Relaxed structures: C2/m Ni3Sn4(100) on I-42d MgSiAs2(110)

2 cells of Ni3Sn4(100) on 1 of MgSiAs2(110), with [011] along [1-11]; the film is strained by +3.3% and +2.6% in the plane and −2.3% along its normal. The learned potential PET-MAD placed the film on the substrate, for up to three pairs of terminations. DFT then relaxed up to 6 Å on each side of the interface, with the rest of the substrate held and the rest of the film rigid, and the same atoms of each slab alone.

The interface (22 As, 11 Mg, 12 Ni, 11 Si and 16 Sn atoms), relaxed in r2SCAN+rVV10:
72
Lattice="6.7728 0 0 -1.6317 6.5733 0 0 0 46.08" pbc="T T F"
As 2.392 0.627 6.615
As 5.247 4.167 7.049
Mg 2.841 3.062 7.4
Si -1.135 6.445 7.494
As 5.782 0.911 8.943
Mg 3.322 0.008 9.032
Si -0.794 3.27 9.107
As 1.436 4.006 9.341
As 4.841 3.976 11.068
Si 2.594 3.285 11.245
Mg 5.123 6.568 11.224
As 2.433 0.935 11.355
As 1.613 4.227 13.159
Si 3.386 0 13.309
Mg -0.816 3.287 13.309
As 5.63 0.703 13.46
As 2.243 0.703 15.245
Si 0 0 15.395
Mg 2.571 3.287 15.395
As 4.999 4.227 15.546
As 5.815 0.94 17.331
Mg 3.386 0 17.482
Si -0.816 3.287 17.482
As 1.427 3.99 17.632
As 4.814 3.99 19.418
Mg 0 0 19.568
Si 2.571 3.287 19.568
As 2.429 0.94 19.718
As 1.613 4.227 21.504
Si 3.386 0 21.654
Mg -0.816 3.287 21.654
As 5.63 0.703 21.805
As 2.245 0.683 23.574
Si -0.004 0.023 23.74
Mg 2.604 3.242 23.755
As 4.998 4.266 23.901
As 5.769 1.03 25.624
Mg 1.832 6.408 25.674
Si -0.773 3.386 25.841
As 1.517 3.849 26.066
As 2.192 0.595 27.767
As 4.764 4.116 27.779
Mg 6.177 0.28 28.053
Si 1.797 2.858 28.209
Ni 3.86 2.175 28.949
Ni -0.296 5.427 29.081
Sn -0.429 2.961 29.761
Sn 2.118 6.231 29.86
Sn 2.691 3.197 30.962
Sn -1.508 6.457 31.009
Ni 4.774 1.574 31.456
Ni 0.556 4.831 31.528
Ni 0.501 2.252 32.192
Ni 3.077 5.532 32.233
Sn 2.604 0.612 32.721
Sn 5.166 3.879 32.739
Sn 5.708 0.826 33.873
Sn 1.501 4.111 33.896
Ni 1.333 1.596 34.678
Ni 3.903 4.882 34.678
Sn 3.713 2.381 35.513
Sn -0.49 5.668 35.513
Sn 0.141 2.526 36.706
Sn 2.712 5.813 36.706
Ni 2.215 0.902 37.089
Ni 4.785 4.189 37.089
Ni 4.74 1.58 37.817
Ni 0.538 4.867 37.817
Sn 2.62 3.237 38.566
Sn -1.582 6.524 38.566
Sn 3.081 0.226 39.482
Sn 5.651 3.512 39.482

The slab of I-42d MgSiAs2(110) alone (22 As, 11 Mg and 11 Si atoms), relaxed in r2SCAN+rVV10:
44
Lattice="6.7728 0 0 -1.6317 6.5733 0 0 0 35.84" pbc="T T F"
As 2.392 0.627 7.052
As 5.247 4.167 7.486
Mg 2.841 3.062 7.838
Si -1.135 6.445 7.932
As 5.782 0.911 9.38
Mg 3.322 0.008 9.47
Si -0.794 3.27 9.545
As 1.436 4.006 9.778
As 4.841 3.976 11.505
Si 2.594 3.285 11.683
Mg 5.123 6.568 11.661
As 2.433 0.935 11.793
As 1.613 4.227 13.596
Si 3.386 0 13.747
Mg -0.816 3.287 13.747
As 5.63 0.703 13.897
As 2.243 0.703 15.682
Si 0 0 15.833
Mg 2.571 3.287 15.833
As 4.999 4.227 15.983
As 5.815 0.94 17.769
Mg 3.386 0 17.919
Si -0.816 3.287 17.919
As 1.427 3.99 18.07
As 4.814 3.99 19.855
Mg 0 0 20.005
Si 2.571 3.287 20.005
As 2.429 0.94 20.156
As 1.613 4.227 21.941
Si 3.386 0 22.092
Mg -0.816 3.287 22.092
As 5.63 0.703 22.242
As 2.251 0.693 24.05
Mg 2.565 3.304 24.184
Si -1.624 6.548 24.154
As 5.013 4.203 24.338
As 5.809 0.924 26.067
Si -0.807 3.265 26.294
Mg 3.368 0.074 26.37
As 1.434 4.031 26.472
Si 2.807 2.823 27.898
Mg -1.367 6.358 28.027
As 4.928 3.746 28.346
As 2.548 0.804 28.796

The strained slab of C2/m Ni3Sn4(100) alone (12 Ni and 16 Sn atoms), relaxed in r2SCAN+rVV10:
28
Lattice="6.7728 0 0 -1.6317 6.5733 0 0 0 24" pbc="T T F"
Ni 4.138 2.049 6.89
Ni -0.066 5.337 6.89
Sn -0.371 2.927 7.428
Sn 2.199 6.213 7.427
Sn 2.641 3.219 8.444
Sn -1.563 6.507 8.443
Ni 4.783 1.543 9.216
Ni 0.582 4.828 9.215
Ni 0.513 2.235 9.802
Ni 3.083 5.522 9.802
Sn 2.575 0.621 10.305
Sn 5.146 3.908 10.305
Sn 5.744 0.791 11.5
Sn 1.542 4.078 11.5
Ni 1.356 1.575 12.285
Ni 3.926 4.861 12.285
Sn 3.736 2.36 13.121
Sn -0.466 5.647 13.121
Sn 0.164 2.505 14.314
Sn 2.735 5.792 14.314
Ni 2.238 0.881 14.697
Ni 4.808 4.168 14.697
Ni 4.763 1.56 15.425
Ni 0.561 4.846 15.425
Sn 2.643 3.216 16.174
Sn -1.559 6.503 16.174
Sn 3.104 0.205 17.089
Sn 5.674 3.492 17.089

The interface (22 As, 11 Mg, 12 Ni, 11 Si and 16 Sn atoms), relaxed in r2SCAN+rVV10:
72
Lattice="6.7728 0 0 -1.6317 6.5733 0 0 0 46.08" pbc="T T F"
As 2.392 0.627 6.621
As 5.247 4.167 7.055
Mg 2.841 3.062 7.407
Si -1.135 6.445 7.501
As 5.782 0.911 8.95
Mg 3.322 0.008 9.039
Si -0.794 3.27 9.113
As 1.436 4.006 9.347
As 4.841 3.976 11.074
Mg 5.123 6.568 11.23
Si 2.594 3.285 11.252
As 2.433 0.935 11.362
As 1.613 4.227 13.165
Si 3.386 0 13.316
Mg -0.816 3.287 13.316
As 5.63 0.703 13.466
As 2.243 0.703 15.252
Si 0 0 15.402
Mg 2.571 3.287 15.402
As 4.999 4.227 15.552
As 5.815 0.94 17.338
Mg 3.386 0 17.488
Si -0.816 3.287 17.488
As 1.427 3.99 17.639
As 4.814 3.99 19.424
Mg 0 0 19.575
Si 2.571 3.287 19.575
As 2.429 0.94 19.725
As 1.613 4.227 21.51
Si 3.386 0 21.661
Mg -0.816 3.287 21.661
As 5.63 0.703 21.811
As 2.225 0.724 23.551
Si -0.001 0.002 23.756
Mg 2.524 3.3 23.821
As 4.976 4.23 23.863
Mg 1.858 6.482 25.616
As 5.867 0.925 25.734
Si -0.79 3.286 25.762
As 1.415 3.988 26.132
As 4.679 4.045 27.606
As 2.4 0.95 27.667
Mg 6.728 0.082 28.155
Si 2.437 3.258 28.231
Sn -0.513 2.989 29.507
Sn 2.243 6.37 29.48
Ni 1.66 1.466 29.917
Ni 4.25 4.689 30.046
Ni 1.773 3.995 30.282
Ni 5.934 0.716 30.674
Sn -0.319 5.643 31.079
Sn 3.822 2.354 31.2
Sn 0.75 2.14 32.325
Sn 3.315 5.427 32.367
Ni 5.108 1.375 33.135
Ni 0.929 4.649 33.067
Sn 2.702 0.589 33.909
Sn 5.306 3.896 33.908
Sn 6.37 0.396 35.084
Sn 2.168 3.682 35.084
Ni 4.25 2.051 35.582
Ni 0.047 5.338 35.582
Ni 1.782 1.335 36.308
Ni 4.352 4.622 36.308
Sn -0.353 3.003 36.829
Sn 2.217 6.29 36.829
Sn 3.377 2.732 38.049
Sn -0.825 6.019 38.049
Ni 0.919 2.005 38.66
Ni 3.489 5.292 38.66
Sn 5.463 1.098 39.51
Sn 1.26 4.385 39.51

The strained slab of C2/m Ni3Sn4(100) alone (12 Ni and 16 Sn atoms), relaxed in r2SCAN+rVV10:
28
Lattice="6.7728 0 0 -1.6317 6.5733 0 0 0 24" pbc="T T F"
Sn -0.194 2.881 7.012
Sn 2.377 6.167 7.012
Ni 1.787 1.331 7.733
Ni 4.358 4.618 7.733
Ni 6.07 0.63 8.316
Ni 1.868 3.917 8.316
Sn 3.979 2.266 8.539
Sn -0.224 5.553 8.539
Sn 0.769 2.128 9.946
Sn 3.339 5.415 9.946
Ni 5.142 1.356 10.664
Ni 0.939 4.643 10.664
Sn 2.747 0.581 11.459
Sn 5.317 3.867 11.459
Sn 6.395 0.378 12.638
Sn 2.193 3.664 12.638
Ni 4.274 2.033 13.136
Ni 0.072 5.32 13.136
Ni 1.807 1.317 13.862
Ni 4.377 4.603 13.862
Sn -0.328 2.985 14.383
Sn 2.242 6.272 14.383
Sn 3.402 2.714 15.603
Sn -0.8 6.001 15.603
Ni 0.944 1.987 16.215
Ni 3.514 5.274 16.215
Sn 5.488 1.08 17.064
Sn 1.286 4.367 17.064

The interface (22 As, 11 Mg, 12 Ni, 11 Si and 16 Sn atoms), relaxed in r2SCAN+rVV10:
72
Lattice="6.7728 0 0 -1.6317 6.5733 0 0 0 48" pbc="T T F"
As 2.392 0.627 7.391
As 5.247 4.167 7.825
Mg 2.841 3.062 8.176
Si -1.135 6.445 8.27
As 5.782 0.911 9.719
Mg 3.322 0.008 9.808
Si -0.794 3.27 9.883
As 1.436 4.006 10.117
As 4.841 3.976 11.844
Si 2.594 3.285 12.021
Mg 5.123 6.568 12
As 2.433 0.935 12.131
As 1.613 4.227 13.935
Si 3.386 0 14.085
Mg -0.816 3.287 14.085
As 5.63 0.703 14.236
As 2.243 0.703 16.021
Si 0 0 16.171
Mg 2.571 3.287 16.171
As 4.999 4.227 16.322
As 5.815 0.94 18.107
Mg 3.386 0 18.258
Si -0.816 3.287 18.258
As 1.427 3.99 18.408
As 4.814 3.99 20.194
Mg 0 0 20.344
Si 2.571 3.287 20.344
As 2.429 0.94 20.494
As 1.613 4.227 22.28
Si 3.386 0 22.43
Mg -0.816 3.287 22.43
As 5.63 0.703 22.581
As 2.226 0.73 24.322
Si 0.001 0.002 24.523
Mg 2.533 3.311 24.587
As 4.988 4.229 24.655
Mg 1.806 6.534 26.442
As 5.847 0.926 26.483
Si -0.797 3.284 26.569
As 1.43 3.993 26.896
As 2.366 0.939 28.531
As 4.737 4.013 28.456
Mg 6.689 0.083 28.881
Si 2.425 3.261 28.983
Sn -0.619 3.003 30.469
Sn 2.089 6.422 30.477
Ni 1.756 3.918 31.065
Ni 5.959 0.633 31.365
Sn 1.638 1.382 32.027
Sn 4.207 4.643 32
Sn 0.513 4.911 33.104
Sn 4.662 1.634 33.223
Ni 2.601 3.273 33.624
Ni -1.558 6.509 33.667
Ni 2.519 0.682 34.521
Ni 5.082 3.963 34.499
Sn 0.445 2.32 34.898
Sn 2.999 5.582 34.907
Sn 3.563 2.51 36.116
Sn -0.639 5.796 36.116
Ni 5.956 3.284 36.894
Ni 1.753 6.571 36.894
Sn 5.769 0.783 37.659
Sn 1.567 4.07 37.659
Sn 2.242 0.894 39.039
Sn 4.813 4.181 39.039
Ni 0.12 2.554 39.263
Ni 2.691 5.841 39.263
Ni 2.619 3.249 39.861
Ni -1.584 6.536 39.861
Sn 4.825 1.522 40.634
Sn 0.623 4.809 40.634

The strained slab of C2/m Ni3Sn4(100) alone (12 Ni and 16 Sn atoms), relaxed in r2SCAN+rVV10:
28
Lattice="6.7728 0 0 -1.6317 6.5733 0 0 0 24" pbc="T T F"
Sn -0.482 3.03 6.984
Sn 2.088 6.316 6.984
Ni 5.96 0.64 7.803
Ni 1.757 3.926 7.803
Sn 1.677 1.341 8.402
Sn 4.247 4.627 8.402
Sn 4.702 1.623 9.659
Sn 0.5 4.91 9.659
Ni 2.646 3.231 10.081
Ni -1.556 6.517 10.081
Ni 2.531 0.673 10.903
Ni 5.101 3.959 10.903
Sn 0.47 2.284 11.346
Sn 3.041 5.571 11.346
Sn 3.581 2.5 12.543
Sn -0.622 5.786 12.543
Ni -0.8 3.275 13.321
Ni 1.771 6.561 13.321
Sn 5.787 0.774 14.087
Sn 1.584 4.06 14.087
Sn 2.26 0.884 15.466
Sn 4.83 4.171 15.466
Ni 0.138 2.544 15.691
Ni 2.708 5.831 15.691
Ni 2.636 3.239 16.288
Ni -1.566 6.526 16.288
Sn 4.842 1.512 17.061
Sn 0.64 4.799 17.061
